Relaxed structures: Al0.0625Ga0.9375As/GaAs0.5625Sb0.4375 on GaAs(001)

Each layer is strained to the substrate's lattice, and an alloy is one quasirandom cell.

A superlattice of the two layers (Al2As39Ga46Sb9), relaxed in r2SCAN:
96
Lattice="7.9917 0 0 0 7.9917 0 0 0 35.0324" pbc="T T T"
Al 7.989 0.004 0.619
Ga 0.017 3.991 0.649
Ga 4.001 0.075 0.688
Ga 3.976 3.927 0.719
As 1.981 0.014 2.076
As 6.013 0.016 2.08
As 1.981 3.982 2.118
As 6.008 3.983 2.085
Ga 1.982 1.989 3.532
Ga 6.011 1.999 3.524
Ga 1.999 6.003 3.505
Ga 5.992 5.995 3.494
As 3.998 1.996 4.928
As 3.998 5.997 4.924
As 7.989 5.997 4.926
As 7.991 1.995 4.959
Ga 3.996 3.997 6.348
Ga 3.998 0 6.353
Ga 0 4.003 6.359
Ga 7.99 7.986 6.362
As 2.001 3.999 7.775
As 5.991 3.999 7.775
As 2 7.99 7.776
As 5.992 7.99 7.776
Ga 1.998 1.999 9.196
Ga 5.993 1.998 9.194
Ga 1.999 5.994 9.198
Ga 5.993 5.995 9.196
As 3.998 1.995 10.617
As 7.99 1.992 10.617
As 3.998 5.998 10.614
As 7.99 6 10.618
Al 0.002 0 12.047
Ga 4.004 4 12.025
Ga 7.984 3.996 12.027
Ga 3.994 7.989 12.044
As 2.001 4 13.424
As 5.99 3.999 13.459
As 2 7.989 13.471
As 5.993 7.988 13.465
Ga 2.014 2.024 14.857
Ga 5.983 1.999 14.878
Ga 1.998 5.968 14.873
Ga 5.992 5.992 14.893
As 0.012 2.021 16.262
As 3.987 2.018 16.307
As 0.009 5.974 16.305
As 3.984 5.97 16.308
Ga 0.068 0.024 17.654
Ga 7.985 3.973 17.743
Ga 3.916 7.989 17.687
Ga 4.003 3.996 17.774
As 1.978 0.018 19.155
Sb 6.004 0.004 19.212
As 1.984 3.981 19.165
As 6.01 3.968 19.218
Ga 1.941 5.995 20.547
Ga 1.992 2.001 20.617
Ga 6.09 5.893 20.704
Ga 5.993 2.071 20.769
As 0.05 2.012 22.117
As 3.938 2.016 22.124
As 0.074 5.978 22.115
Sb 3.959 5.983 22.17
Ga 0.076 0.002 23.537
Ga 0.096 3.994 23.553
Ga 3.9 0.12 23.655
Ga 3.886 3.882 23.674
As 1.953 0.038 25.116
Sb 6.021 0.045 25.143
As 1.952 3.958 25.12
Sb 6.023 3.957 25.143
Ga 1.989 5.981 26.489
Ga 1.912 2.012 26.605
Ga 5.98 5.999 26.706
Ga 6.117 1.999 26.826
As 0.085 2.026 28.232
Sb 3.95 2.012 28.239
Sb 0.056 5.983 28.221
Sb 3.919 5.97 28.234
Ga 0.113 0.111 29.709
Ga 0.034 3.902 29.795
Ga 3.865 7.987 29.832
Ga 3.978 3.989 29.912
Sb 6.025 0.023 31.248
As 1.946 0.038 31.309
As 6.037 3.944 31.263
As 1.965 3.962 31.305
Ga 6.12 5.891 32.717
Ga 1.889 5.99 32.672
Ga 1.992 2.007 32.791
Ga 5.992 2.068 32.839
As 0.008 2.012 34.243
As 3.982 2.018 34.246
As 0.018 5.977 34.238
Sb 3.993 5.979 34.185
